Relaxed structures from a DFT study of S substituting for Ni at the coincidence interface of NiAl(110) with two sheets of graphene

They can include metastable forms and reference structures, such as a clean host or a free molecule. Learned potentials proposed many of the starting structures, and made any amorphous part.

A periodic cell (Al54C80Ni53S), relaxed in r2SCAN+rVV10 with the first 58 atoms held:
188
Lattice="8.5725 0 0 0 12.1234 0 -4.1205 0 20.717" pbc="T T T"
C -2.242 1.199 15.523
C -0.816 1.199 15.523
C 2.044 1.199 15.521
C 3.47 1.199 15.521
C -2.959 2.412 15.52
C -0.099 2.412 15.523
C 1.327 2.412 15.523
C 4.187 2.412 15.52
C -2.242 3.624 15.518
C -0.817 3.624 15.521
C 2.045 3.624 15.52
C 3.47 3.624 15.517
C -2.959 4.836 15.518
C -0.098 4.836 15.52
C 1.327 4.836 15.518
C 4.188 4.836 15.517
C -2.242 6.049 15.521
C -0.816 6.049 15.519
C 2.044 6.049 15.517
C 3.47 6.049 15.518
C -2.959 7.262 15.518
C -0.098 7.261 15.52
C 1.327 7.261 15.518
C 4.188 7.262 15.517
C -2.242 8.473 15.518
C -0.817 8.473 15.521
C 2.045 8.473 15.52
C 3.47 8.473 15.517
C -2.959 9.685 15.52
C -0.099 9.686 15.523
C 1.327 9.686 15.523
C 4.187 9.686 15.52
C -2.242 10.898 15.523
C -0.816 10.898 15.523
C 2.044 10.899 15.521
C 3.47 10.899 15.521
C -2.96 12.11 15.522
C -0.098 12.11 15.523
C 1.327 12.11 15.521
C 4.188 12.11 15.52
Al -2.02 2.006 19.077
Al 0.838 2.009 19.075
Al 3.696 2.007 19.075
Al -2.019 6.049 19.073
Al 0.839 6.049 19.079
Al 3.695 6.049 19.073
Al -2.02 10.091 19.077
Al 0.838 10.088 19.075
Al 3.696 10.09 19.075
Ni -3.449 4.03 19.255
Ni -0.593 4.028 19.253
Ni 2.267 4.027 19.254
Ni -3.449 8.068 19.255
Ni -0.593 8.07 19.253
Ni 2.267 8.07 19.254
Ni -3.45 12.11 19.255
Ni -0.588 12.11 19.254
Ni 2.263 12.11 19.255
Al 2.1 4.028 0.444
Al 4.958 4.028 0.443
Al 7.816 4.029 0.445
Al 2.1 8.069 0.444
Al 4.958 8.069 0.443
Al 7.816 8.069 0.445
Al 2.102 12.11 0.449
Al 7.814 12.11 0.447
Ni 0.671 2.007 0.466
Ni 3.53 2.006 0.463
Ni 6.386 2.008 0.465
Ni 0.672 6.049 0.474
Ni 3.528 6.049 0.475
Ni 6.388 6.049 0.473
Ni 0.671 10.091 0.466
Ni 3.53 10.091 0.463
Ni 6.386 10.089 0.465
Al 4.957 12.11 0.451
Ni 3.529 4.029 2.447
Ni 3.529 8.069 2.447
Al 2.101 2.005 2.47
Al 4.96 2.006 2.471
Al 7.812 2.01 2.471
Ni 0.674 4.028 2.454
Ni 6.383 4.034 2.45
Al 2.106 6.048 2.484
Al 4.949 6.049 2.483
Al 7.818 6.049 2.485
Ni 0.674 8.069 2.454
Ni 6.383 8.064 2.45
Al 2.101 10.092 2.47
Al 4.96 10.091 2.471
Al 7.812 10.088 2.47
Ni 0.667 12.111 2.456
Ni 3.53 12.11 2.476
Ni 6.389 12.11 2.462
Ni 0.666 2.009 4.486
Ni 3.533 2.012 4.496
Ni 6.389 2.007 4.5
Al -0.762 4.032 4.475
Al 2.101 4.028 4.473
Al 4.962 4.026 4.474
Ni 0.698 6.049 4.513
Ni 6.362 6.048 4.502
Al -0.762 8.065 4.475
Al 2.101 8.069 4.473
Al 4.962 8.071 4.475
Ni 0.666 10.088 4.486
Ni 3.533 10.085 4.495
Ni 6.389 10.09 4.501
Al -0.756 12.111 4.486
Al 2.097 12.11 4.487
Al 4.959 12.11 4.491
Ni 3.528 6.049 4.551
Al -0.751 2.015 6.504
Al 2.089 1.998 6.494
Al 4.958 1.986 6.503
Ni 0.675 4.038 6.468
Ni 3.537 3.996 6.456
Ni 6.368 4.033 6.499
Al -0.765 6.048 6.457
Ni 0.675 8.059 6.467
Ni 3.537 8.102 6.456
Ni 6.368 8.063 6.499
Al -0.751 10.083 6.504
Al 2.089 10.098 6.493
Al 4.959 10.112 6.503
Ni 0.667 12.11 6.495
Ni 3.518 12.11 6.517
Ni 6.399 12.111 6.511
Al 2.146 6.049 6.596
Al 4.937 6.049 6.58
Ni 0.672 1.984 8.422
Ni 3.504 2.042 8.418
Ni 6.397 1.993 8.418
Ni 0.576 6.048 8.384
Ni 0.673 10.114 8.422
Ni 3.503 10.056 8.417
Ni 6.399 10.104 8.418
Al 2.062 4.032 8.531
Al 4.962 3.957 8.543
Ni 6.568 6.049 8.466
Al 2.062 8.066 8.531
Al 4.962 8.141 8.543
Al -0.73 3.982 8.621
Al -0.729 8.116 8.622
Al -0.758 12.11 8.616
Al 2.11 12.111 8.62
Al 4.942 12.11 8.613
S 4.612 6.05 9.498
C -1.522 0.015 12.162
C 1.339 0.015 12.155
C 2.764 0.015 12.155
C 5.625 0.015 12.162
C -0.804 1.228 12.171
C 0.621 1.228 12.166
C 3.482 1.229 12.17
C 4.907 1.228 12.174
C -1.523 2.44 12.204
C 1.339 2.441 12.192
C 2.764 2.441 12.198
C 5.626 2.441 12.211
C -0.805 3.652 12.235
C 0.62 3.652 12.225
C -0.805 8.501 12.233
C 0.62 8.501 12.224
C -1.523 9.713 12.202
C 1.339 9.713 12.191
C 2.764 9.713 12.196
C 5.626 9.713 12.209
C -0.804 10.925 12.17
C 0.621 10.925 12.165
C 3.482 10.925 12.169
C 4.907 10.925 12.173
C 3.482 3.653 12.255
C 4.907 3.653 12.268
C -1.524 4.864 12.29
C 1.339 4.865 12.262
C 2.763 4.865 12.296
C 5.626 4.864 12.335
C -0.804 6.077 12.287
C 0.619 6.077 12.27
C -1.524 7.289 12.288
C 1.338 7.289 12.261
C 2.763 7.288 12.294
C 5.625 7.289 12.332
C 3.482 8.501 12.253
C 4.907 8.501 12.266
C 3.481 6.077 12.353
C 4.907 6.077 12.379

A periodic cell (Al54C80Ni53S), relaxed in r2SCAN+rVV10 with the first 58 atoms held:
188
Lattice="8.5725 0 0 0 12.1234 0 -4.1205 0 20.717" pbc="T T T"
C -2.242 1.199 15.523
C -0.816 1.199 15.523
C 2.044 1.199 15.521
C 3.47 1.199 15.521
C -2.959 2.412 15.52
C -0.099 2.412 15.523
C 1.327 2.412 15.523
C 4.187 2.412 15.52
C -2.242 3.624 15.518
C -0.817 3.624 15.521
C 2.045 3.624 15.52
C 3.47 3.624 15.517
C -2.959 4.836 15.518
C -0.098 4.836 15.52
C 1.327 4.836 15.518
C 4.188 4.836 15.517
C -2.242 6.049 15.521
C -0.816 6.049 15.519
C 2.044 6.049 15.517
C 3.47 6.049 15.518
C -2.959 7.262 15.518
C -0.098 7.261 15.52
C 1.327 7.261 15.518
C 4.188 7.262 15.517
C -2.242 8.473 15.518
C -0.817 8.473 15.521
C 2.045 8.473 15.52
C 3.47 8.473 15.517
C -2.959 9.685 15.52
C -0.099 9.686 15.523
C 1.327 9.686 15.523
C 4.187 9.686 15.52
C -2.242 10.898 15.523
C -0.816 10.898 15.523
C 2.044 10.899 15.521
C 3.47 10.899 15.521
C -2.96 12.11 15.522
C -0.098 12.11 15.523
C 1.327 12.11 15.521
C 4.188 12.11 15.52
Al -2.02 2.006 19.077
Al 0.838 2.009 19.075
Al 3.696 2.007 19.075
Al -2.019 6.049 19.073
Al 0.839 6.049 19.079
Al 3.695 6.049 19.073
Al -2.02 10.091 19.077
Al 0.838 10.088 19.075
Al 3.696 10.09 19.075
Ni -3.449 4.03 19.255
Ni -0.593 4.028 19.253
Ni 2.267 4.027 19.254
Ni -3.449 8.068 19.255
Ni -0.593 8.07 19.253
Ni 2.267 8.07 19.254
Ni -3.45 12.11 19.255
Ni -0.588 12.11 19.254
Ni 2.263 12.11 19.255
Al 2.101 4.029 0.445
Al 4.957 4.028 0.443
Al 7.815 4.028 0.444
Al 2.101 8.069 0.445
Al 4.957 8.069 0.443
Al 7.816 8.069 0.444
Al 2.1 12.11 0.446
Al 7.814 12.11 0.45
Ni 0.671 2.007 0.465
Ni 3.529 2.007 0.466
Ni 6.387 2.006 0.463
Ni 0.672 6.049 0.472
Ni 3.529 6.049 0.473
Ni 6.387 6.049 0.474
Ni 0.671 10.09 0.465
Ni 3.53 10.09 0.466
Ni 6.387 10.091 0.463
Al 4.959 12.11 0.45
Ni 0.669 4.033 2.45
Ni 6.386 4.028 2.446
Ni 0.669 8.064 2.45
Ni 6.386 8.069 2.447
Al 2.098 2.009 2.471
Al 4.959 2.005 2.47
Al 7.817 2.006 2.471
Ni 3.532 4.028 2.453
Al 2.103 6.048 2.483
Al 4.964 6.048 2.482
Al 7.807 6.048 2.482
Ni 3.532 8.069 2.453
Al 2.098 10.088 2.47
Al 4.959 10.092 2.47
Al 7.817 10.091 2.471
Ni 0.675 12.11 2.462
Ni 3.525 12.11 2.456
Ni 6.388 12.11 2.476
Ni 0.674 2.007 4.501
Ni 3.524 2.009 4.486
Ni 6.391 2.011 4.496
Al -0.753 4.026 4.473
Al 2.097 4.031 4.474
Al 4.959 4.027 4.472
Ni 0.649 6.048 4.497
Ni 3.556 6.048 4.511
Ni 6.384 6.049 4.548
Al -0.753 8.071 4.473
Al 2.096 8.065 4.474
Al 4.958 8.069 4.472
Ni 0.674 10.089 4.501
Ni 3.524 10.088 4.486
Ni 6.391 10.085 4.495
Al -0.755 12.11 4.49
Al 2.101 12.11 4.486
Al 4.955 12.11 4.487
Al -0.756 1.986 6.503
Al 2.107 2.014 6.504
Al 4.948 1.998 6.494
Ni 0.652 4.032 6.497
Ni 3.535 4.038 6.466
Ni 6.394 3.995 6.454
Al 2.094 6.048 6.455
Ni 0.653 8.063 6.497
Ni 3.534 8.059 6.466
Ni 6.395 8.101 6.455
Al -0.756 10.111 6.503
Al 2.106 10.082 6.504
Al 4.947 10.098 6.494
Ni 0.685 12.11 6.511
Ni 3.524 12.11 6.495
Ni 6.377 12.11 6.515
Al -0.776 6.048 6.571
Al 5.005 6.048 6.597
Ni 0.683 1.99 8.418
Ni 3.528 1.983 8.421
Ni 6.363 2.045 8.417
Ni 3.434 6.048 8.382
Ni 0.684 10.106 8.418
Ni 3.528 10.114 8.421
Ni 6.363 10.052 8.416
Al -0.752 3.96 8.541
Al 4.919 4.031 8.534
Ni 0.848 6.048 8.459
Al -0.752 8.137 8.541
Al 4.92 8.065 8.534
Al 2.127 3.983 8.614
Al 2.128 8.113 8.615
Al -0.776 12.11 8.612
Al 2.102 12.11 8.62
Al 4.97 12.11 8.616
S -1.102 6.049 9.504
C -0.879 1.199 12.175
C 0.545 1.199 12.17
C 3.407 1.199 12.166
C 4.832 1.199 12.171
C -1.598 2.411 12.213
C 1.264 2.411 12.198
C 2.689 2.411 12.192
C 5.551 2.41 12.207
C 3.408 3.623 12.226
C 4.833 3.622 12.238
C 3.408 8.471 12.226
C 4.833 8.472 12.238
C -1.598 9.683 12.213
C 1.264 9.683 12.199
C 2.689 9.683 12.192
C 5.551 9.684 12.207
C -0.879 10.895 12.175
C 0.545 10.895 12.17
C 3.407 10.895 12.166
C 4.832 10.895 12.171
C -1.597 12.109 12.162
C 1.264 12.109 12.156
C 2.689 12.109 12.154
C 5.55 12.109 12.161
C -0.879 3.623 12.274
C 0.546 3.623 12.255
C -1.597 4.834 12.346
C 1.264 4.836 12.29
C 2.689 4.835 12.26
C 5.552 4.834 12.298
C 0.546 6.047 12.344
C 3.409 6.047 12.269
C 4.833 6.047 12.29
C -1.597 7.26 12.346
C 1.264 7.258 12.29
C 2.689 7.259 12.26
C 5.552 7.26 12.298
C -0.879 8.471 12.274
C 0.546 8.471 12.255
C -0.878 6.047 12.386

A periodic cell (Al54C80Ni53S), relaxed in r2SCAN+rVV10 with the first 58 atoms held:
188
Lattice="8.5725 0 0 0 12.1234 0 -4.1205 0 20.717" pbc="T T T"
C -2.242 1.199 15.523
C -0.816 1.199 15.523
C 2.044 1.199 15.521
C 3.47 1.199 15.521
C -2.959 2.412 15.52
C -0.099 2.412 15.523
C 1.327 2.412 15.523
C 4.187 2.412 15.52
C -2.242 3.624 15.518
C -0.817 3.624 15.521
C 2.045 3.624 15.52
C 3.47 3.624 15.517
C -2.959 4.836 15.518
C -0.098 4.836 15.52
C 1.327 4.836 15.518
C 4.188 4.836 15.517
C -2.242 6.049 15.521
C -0.816 6.049 15.519
C 2.044 6.049 15.517
C 3.47 6.049 15.518
C -2.959 7.262 15.518
C -0.098 7.261 15.52
C 1.327 7.261 15.518
C 4.188 7.262 15.517
C -2.242 8.473 15.518
C -0.817 8.473 15.521
C 2.045 8.473 15.52
C 3.47 8.473 15.517
C -2.959 9.685 15.52
C -0.099 9.686 15.523
C 1.327 9.686 15.523
C 4.187 9.686 15.52
C -2.242 10.898 15.523
C -0.816 10.898 15.523
C 2.044 10.899 15.521
C 3.47 10.899 15.521
C -2.96 12.11 15.522
C -0.098 12.11 15.523
C 1.327 12.11 15.521
C 4.188 12.11 15.52
Al -2.02 2.006 19.077
Al 0.838 2.009 19.075
Al 3.696 2.007 19.075
Al -2.019 6.049 19.073
Al 0.839 6.049 19.079
Al 3.695 6.049 19.073
Al -2.02 10.091 19.077
Al 0.838 10.088 19.075
Al 3.696 10.09 19.075
Ni -3.449 4.03 19.255
Ni -0.593 4.028 19.253
Ni 2.267 4.027 19.254
Ni -3.449 8.068 19.255
Ni -0.593 8.07 19.253
Ni 2.267 8.07 19.254
Ni -3.45 12.11 19.255
Ni -0.588 12.11 19.254
Ni 2.263 12.11 19.255
Al 2.1 4.028 0.444
Al 4.958 4.028 0.443
Al 7.816 4.029 0.445
Al 2.1 8.069 0.444
Al 4.958 8.069 0.443
Al 7.816 8.069 0.445
Al 2.103 12.11 0.449
Al 7.814 12.11 0.447
Ni 0.671 2.007 0.466
Ni 3.53 2.006 0.463
Ni 6.386 2.008 0.465
Ni 0.672 6.049 0.474
Ni 3.528 6.049 0.474
Ni 6.388 6.049 0.473
Ni 0.671 10.091 0.466
Ni 3.53 10.091 0.463
Ni 6.386 10.089 0.465
Al 4.957 12.11 0.452
Ni 3.529 4.029 2.447
Ni 3.529 8.069 2.447
Al 2.102 2.005 2.47
Al 4.96 2.006 2.471
Al 7.813 2.01 2.471
Ni 0.674 4.028 2.454
Ni 6.383 4.034 2.45
Al 2.106 6.048 2.484
Al 4.949 6.049 2.483
Al 7.818 6.048 2.485
Ni 0.675 8.069 2.453
Ni 6.384 8.063 2.45
Al 2.101 10.092 2.47
Al 4.96 10.091 2.471
Al 7.812 10.088 2.471
Ni 0.668 12.11 2.456
Ni 3.53 12.11 2.477
Ni 6.39 12.11 2.463
Ni 0.667 2.009 4.486
Ni 3.533 2.012 4.496
Ni 6.389 2.007 4.501
Al -0.761 4.032 4.475
Al 2.101 4.028 4.473
Al 4.962 4.026 4.474
Ni 0.698 6.048 4.514
Ni 6.363 6.048 4.5
Al -0.761 8.065 4.475
Al 2.101 8.069 4.473
Al 4.962 8.071 4.474
Ni 0.667 10.088 4.486
Ni 3.533 10.085 4.495
Ni 6.389 10.09 4.501
Al -0.756 12.11 4.486
Al 2.097 12.11 4.487
Al 4.96 12.11 4.491
Ni 3.527 6.049 4.55
Al -0.751 2.015 6.504
Al 2.09 1.998 6.494
Al 4.959 1.986 6.503
Ni 0.677 4.038 6.468
Ni 3.537 3.995 6.455
Ni 6.367 4.033 6.498
Al -0.765 6.048 6.458
Ni 0.676 8.059 6.467
Ni 3.537 8.102 6.455
Ni 6.368 8.063 6.498
Al -0.751 10.082 6.503
Al 2.09 10.098 6.494
Al 4.959 10.111 6.503
Ni 0.666 12.11 6.495
Ni 3.519 12.11 6.516
Ni 6.4 12.11 6.511
Al 2.147 6.048 6.598
Al 4.938 6.048 6.577
Ni 0.671 1.983 8.421
Ni 3.505 2.044 8.417
Ni 6.399 1.99 8.418
Ni 0.577 6.048 8.384
Ni 0.671 10.113 8.421
Ni 3.505 10.053 8.416
Ni 6.4 10.107 8.418
Al 2.062 4.031 8.535
Al 4.964 3.957 8.542
Ni 6.563 6.048 8.464
Al 2.062 8.066 8.535
Al 4.964 8.14 8.542
Al -0.73 3.983 8.615
Al -0.729 8.114 8.616
Al -0.755 12.11 8.621
Al 2.112 12.11 8.617
Al 4.938 12.11 8.613
S 4.606 6.05 9.498
C -2.208 1.188 12.171
C 0.654 1.188 12.167
C 2.078 1.188 12.173
C 4.94 1.188 12.175
C -1.489 2.401 12.198
C -0.065 2.4 12.192
C 2.798 2.4 12.207
C 4.221 2.4 12.213
C 0.654 3.612 12.225
C 2.079 3.612 12.238
C 0.654 8.461 12.226
C 2.079 8.461 12.239
C -1.489 9.673 12.199
C -0.065 9.673 12.193
C 2.798 9.674 12.208
C 4.221 9.673 12.214
C -2.208 10.885 12.171
C 0.654 10.885 12.167
C 2.079 10.885 12.173
C 4.94 10.885 12.176
C -1.49 12.098 12.157
C -0.064 12.098 12.156
C 2.797 12.098 12.163
C 4.222 12.098 12.163
C -2.207 3.612 12.253
C 4.94 3.612 12.271
C -1.489 4.825 12.284
C -0.064 4.825 12.258
C 2.799 4.824 12.297
C 4.222 4.823 12.343
C -2.208 6.037 12.336
C 0.655 6.037 12.266
C 2.079 6.037 12.29
C -1.489 7.248 12.285
C -0.064 7.248 12.258
C 2.799 7.249 12.298
C 4.222 7.25 12.345
C -2.207 8.461 12.254
C 4.94 8.461 12.272
C 4.942 6.037 12.38

A periodic cell (Al54C80Ni54), relaxed in r2SCAN+rVV10 with the first 58 atoms held:
188
Lattice="8.5725 0 0 0 12.1234 0 -4.1205 0 20.717" pbc="T T T"
C -2.242 1.199 15.523
C -0.816 1.199 15.523
C 2.044 1.199 15.521
C 3.47 1.199 15.521
C -2.959 2.412 15.52
C -0.099 2.412 15.523
C 1.327 2.412 15.523
C 4.187 2.412 15.52
C -2.242 3.624 15.518
C -0.817 3.624 15.521
C 2.045 3.624 15.52
C 3.47 3.624 15.517
C -2.959 4.836 15.518
C -0.098 4.836 15.52
C 1.327 4.836 15.518
C 4.188 4.836 15.517
C -2.242 6.049 15.521
C -0.816 6.049 15.519
C 2.044 6.049 15.517
C 3.47 6.049 15.518
C -2.959 7.262 15.518
C -0.098 7.261 15.52
C 1.327 7.261 15.518
C 4.188 7.262 15.517
C -2.242 8.473 15.518
C -0.817 8.473 15.521
C 2.045 8.473 15.52
C 3.47 8.473 15.517
C -2.959 9.685 15.52
C -0.099 9.686 15.523
C 1.327 9.686 15.523
C 4.187 9.686 15.52
C -2.242 10.898 15.523
C -0.816 10.898 15.523
C 2.044 10.899 15.521
C 3.47 10.899 15.521
C -2.96 12.11 15.522
C -0.098 12.11 15.523
C 1.327 12.11 15.521
C 4.188 12.11 15.52
Al -2.02 2.006 19.077
Al 0.838 2.009 19.075
Al 3.696 2.007 19.075
Al -2.019 6.049 19.073
Al 0.839 6.049 19.079
Al 3.695 6.049 19.073
Al -2.02 10.091 19.077
Al 0.838 10.088 19.075
Al 3.696 10.09 19.075
Ni -3.449 4.03 19.255
Ni -0.593 4.028 19.253
Ni 2.267 4.027 19.254
Ni -3.449 8.068 19.255
Ni -0.593 8.07 19.253
Ni 2.267 8.07 19.254
Ni -3.45 12.11 19.255
Ni -0.588 12.11 19.254
Ni 2.263 12.11 19.255
Ni 0.672 2.007 0.474
Ni 3.53 2.008 0.474
Ni 6.387 2.008 0.474
Al 2.1 4.028 0.451
Al 4.958 4.028 0.451
Al 7.816 4.028 0.451
Ni 0.672 6.049 0.474
Ni 3.529 6.049 0.474
Ni 6.388 6.049 0.474
Al 2.101 8.069 0.451
Al 4.958 8.069 0.451
Al 7.815 8.069 0.451
Ni 0.672 10.09 0.474
Ni 3.53 10.09 0.474
Ni 6.387 10.09 0.474
Al 2.101 12.11 0.451
Al 4.958 12.11 0.452
Al 7.815 12.11 0.451
Al 2.101 2.007 2.485
Al 4.958 2.008 2.485
Al 7.815 2.007 2.485
Ni 0.672 4.028 2.467
Ni 3.529 4.028 2.467
Ni 6.387 4.028 2.467
Al 2.1 6.049 2.485
Al 4.958 6.049 2.485
Al 7.816 6.049 2.486
Ni 0.672 8.069 2.467
Ni 3.529 8.069 2.467
Ni 6.387 8.069 2.467
Al 2.101 10.09 2.485
Al 4.958 10.09 2.485
Al 7.815 10.09 2.485
Ni 0.672 12.11 2.466
Ni 3.529 12.11 2.467
Ni 6.387 12.11 2.467
Ni 0.672 2.008 4.515
Ni 3.529 2.007 4.515
Ni 6.387 2.008 4.515
Al -0.757 4.028 4.498
Al 2.1 4.028 4.497
Al 4.958 4.028 4.497
Ni 0.671 6.049 4.516
Ni 3.529 6.049 4.515
Ni 6.387 6.049 4.516
Al -0.757 8.069 4.498
Al 2.1 8.069 4.497
Al 4.958 8.069 4.497
Ni 0.672 10.09 4.515
Ni 3.529 10.09 4.516
Ni 6.387 10.09 4.515
Al -0.757 12.11 4.497
Al 2.1 12.11 4.497
Al 4.958 12.11 4.497
Al -0.757 2.008 6.53
Al 2.1 2.007 6.531
Al 4.958 2.007 6.531
Ni 0.672 4.028 6.509
Ni 3.529 4.028 6.509
Ni 6.386 4.028 6.509
Al -0.757 6.049 6.534
Al 2.101 6.049 6.531
Al 4.958 6.049 6.53
Ni 0.672 8.069 6.509
Ni 3.529 8.069 6.509
Ni 6.386 8.069 6.509
Al -0.757 10.089 6.53
Al 2.1 10.09 6.531
Al 4.958 10.09 6.531
Ni 0.671 12.11 6.508
Ni 3.529 12.11 6.508
Ni 6.388 12.11 6.508
Ni 0.67 2.007 8.445
Ni 3.529 2.009 8.444
Ni 6.388 2.007 8.444
Ni 0.676 6.049 8.446
Ni 3.53 6.049 8.444
Ni 6.381 6.048 8.446
Ni 0.67 10.09 8.445
Ni 3.529 10.088 8.444
Ni 6.388 10.091 8.444
Al -0.757 4.03 8.622
Al 2.101 4.027 8.627
Al 4.958 4.027 8.627
Al -0.757 8.067 8.622
Al 2.101 8.07 8.627
Al 4.958 8.07 8.627
Al -0.757 12.11 8.627
Al 2.102 12.11 8.623
Al 4.957 12.11 8.623
C -2.175 1.188 12.181
C 0.687 1.188 12.18
C 2.112 1.188 12.183
C 4.973 1.188 12.182
C -1.456 2.4 12.181
C -0.032 2.4 12.181
C 2.831 2.4 12.182
C 4.254 2.4 12.182
C -2.174 3.612 12.181
C 0.687 3.612 12.181
C 2.112 3.612 12.18
C 4.973 3.612 12.18
C -1.456 4.825 12.179
C -0.031 4.825 12.18
C 2.83 4.825 12.182
C 4.255 4.825 12.182
C -2.175 6.037 12.179
C 0.688 6.037 12.179
C 2.111 6.037 12.184
C 4.974 6.037 12.183
C -1.456 7.249 12.179
C -0.031 7.249 12.18
C 2.83 7.249 12.182
C 4.255 7.249 12.182
C -2.174 8.462 12.181
C 0.687 8.462 12.181
C 2.112 8.462 12.18
C 4.973 8.462 12.18
C -1.456 9.674 12.181
C -0.032 9.674 12.181
C 2.831 9.674 12.182
C 4.254 9.674 12.182
C -2.175 10.886 12.181
C 0.687 10.886 12.18
C 2.112 10.886 12.183
C 4.974 10.886 12.182
C -1.456 12.099 12.179
C -0.031 12.099 12.179
C 2.83 12.099 12.182
C 4.255 12.099 12.183

A periodic cell (Al54C80Ni53S), relaxed in r2SCAN+rVV10 with the first 58 atoms held:
188
Lattice="8.5725 0 0 0 12.1234 0 -4.1205 0 20.717" pbc="T T T"
C -2.242 1.199 15.523
C -0.816 1.199 15.523
C 2.044 1.199 15.521
C 3.47 1.199 15.521
C -2.959 2.412 15.52
C -0.099 2.412 15.523
C 1.327 2.412 15.523
C 4.187 2.412 15.52
C -2.242 3.624 15.518
C -0.817 3.624 15.521
C 2.045 3.624 15.52
C 3.47 3.624 15.517
C -2.959 4.836 15.518
C -0.098 4.836 15.52
C 1.327 4.836 15.518
C 4.188 4.836 15.517
C -2.242 6.049 15.521
C -0.816 6.049 15.519
C 2.044 6.049 15.517
C 3.47 6.049 15.518
C -2.959 7.262 15.518
C -0.098 7.261 15.52
C 1.327 7.261 15.518
C 4.188 7.262 15.517
C -2.242 8.473 15.518
C -0.817 8.473 15.521
C 2.045 8.473 15.52
C 3.47 8.473 15.517
C -2.959 9.685 15.52
C -0.099 9.686 15.523
C 1.327 9.686 15.523
C 4.187 9.686 15.52
C -2.242 10.898 15.523
C -0.816 10.898 15.523
C 2.044 10.899 15.521
C 3.47 10.899 15.521
C -2.96 12.11 15.522
C -0.098 12.11 15.523
C 1.327 12.11 15.521
C 4.188 12.11 15.52
Al -2.02 2.006 19.077
Al 0.838 2.009 19.075
Al 3.696 2.007 19.075
Al -2.019 6.049 19.073
Al 0.839 6.049 19.079
Al 3.695 6.049 19.073
Al -2.02 10.091 19.077
Al 0.838 10.088 19.075
Al 3.696 10.09 19.075
Ni -3.449 4.03 19.255
Ni -0.593 4.028 19.253
Ni 2.267 4.027 19.254
Ni -3.449 8.068 19.255
Ni -0.593 8.07 19.253
Ni 2.267 8.07 19.254
Ni -3.45 12.11 19.255
Ni -0.588 12.11 19.254
Ni 2.263 12.11 19.255
Al 2.099 4.028 0.449
Al 4.959 4.028 0.446
Al 2.101 8.069 0.443
Al 4.957 8.069 0.444
Al 7.816 8.069 0.444
Al 2.102 12.11 0.443
Al 4.957 12.11 0.446
Al 7.815 12.11 0.443
Ni 0.671 2.009 0.463
Ni 3.53 2.008 0.466
Ni 6.387 2.007 0.465
Al 7.816 4.028 0.45
Ni 0.672 6.047 0.462
Ni 3.529 6.048 0.465
Ni 6.388 6.049 0.464
Ni 0.672 10.09 0.474
Ni 3.53 10.089 0.474
Ni 6.386 10.089 0.472
Ni 0.673 8.069 2.446
Ni 6.389 8.074 2.449
Ni 0.672 12.109 2.446
Ni 6.39 12.104 2.45
Al 2.1 2.009 2.47
Al 4.961 2.005 2.471
Al 7.814 2.009 2.471
Ni 0.671 4.027 2.476
Ni 3.534 4.027 2.455
Ni 6.384 4.028 2.462
Al 2.099 6.045 2.47
Al 4.961 6.05 2.47
Al 7.814 6.047 2.471
Ni 3.527 8.068 2.453
Al 2.096 10.089 2.483
Al 4.955 10.089 2.484
Al 7.824 10.089 2.482
Ni 3.527 12.11 2.454
Ni 0.668 2.002 4.496
Ni 3.535 2.006 4.486
Ni 6.385 2.007 4.502
Al -0.759 4.027 4.49
Al 2.104 4.028 4.486
Al 4.958 4.027 4.485
Ni 3.535 6.049 4.486
Ni 6.384 6.048 4.5
Ni 0.668 6.053 4.495
Al -0.761 8.067 4.472
Al 2.101 8.068 4.472
Al 4.962 8.072 4.474
Ni 0.675 10.089 4.545
Ni 3.503 10.089 4.513
Ni 6.41 10.089 4.497
Al -0.761 12.111 4.473
Al 2.1 12.11 4.472
Al 4.962 12.106 4.475
Ni 0.664 0.018 6.453
Al -0.757 2.028 6.503
Al 2.111 2.016 6.493
Al 4.952 1.999 6.505
Ni 0.682 4.028 6.516
Ni 3.535 4.028 6.494
Ni 6.375 4.027 6.511
Al -0.758 6.027 6.502
Al 2.111 6.04 6.495
Al 4.952 6.055 6.503
Ni 0.664 8.036 6.453
Ni 3.526 8.079 6.467
Ni 6.405 8.074 6.496
Al 4.966 10.089 6.456
Ni 3.525 12.099 6.468
Ni 6.406 12.105 6.498
Al -0.738 10.089 6.569
Al 2.053 10.089 6.595
Ni 0.698 1.971 8.416
Ni 3.528 2.028 8.421
Ni 6.378 2.023 8.419
Ni 3.532 6.026 8.421
Ni 6.377 6.033 8.416
Ni 0.693 6.084 8.417
Ni 3.624 10.09 8.381
Al -0.759 0.051 8.541
Al -0.76 8.005 8.538
Al 2.138 8.072 8.531
Ni 6.212 10.088 8.461
Al 2.138 12.104 8.533
Al 4.934 0.031 8.616
Al -0.739 4.027 8.615
Al 2.091 4.03 8.613
Al 4.957 4.027 8.619
Al 4.933 8.025 8.619
S -0.412 10.09 9.513
C 2.716 0.008 12.249
C -0.852 1.22 12.234
C 0.572 1.22 12.228
C 3.434 1.22 12.206
C 4.859 1.22 12.211
C -1.571 2.431 12.183
C 1.291 2.432 12.18
C 2.715 2.432 12.176
C 5.577 2.431 12.179
C -0.853 3.645 12.16
C 0.572 3.645 12.16
C 3.433 3.644 12.158
C 4.859 3.645 12.157
C -1.571 4.859 12.166
C 1.29 4.858 12.163
C 2.715 4.858 12.161
C 5.577 4.858 12.165
C -0.852 6.071 12.199
C 0.571 6.071 12.193
C 3.434 6.071 12.183
C 4.858 6.071 12.189
C -1.571 7.283 12.248
C 1.29 7.283 12.234
C 2.715 7.283 12.221
C 5.577 7.282 12.234
C -1.57 0.008 12.294
C 1.29 0.007 12.275
C 5.577 0.008 12.264
C -0.854 8.494 12.319
C 0.572 8.495 12.302
C 3.434 8.495 12.256
C 4.858 8.495 12.265
C 1.291 9.707 12.326
C 2.715 9.707 12.286
C 5.578 9.707 12.313
C 0.572 10.92 12.347
C 3.435 10.919 12.274
C 4.858 10.919 12.286
C -1.573 9.707 12.362
C -0.853 10.92 12.367
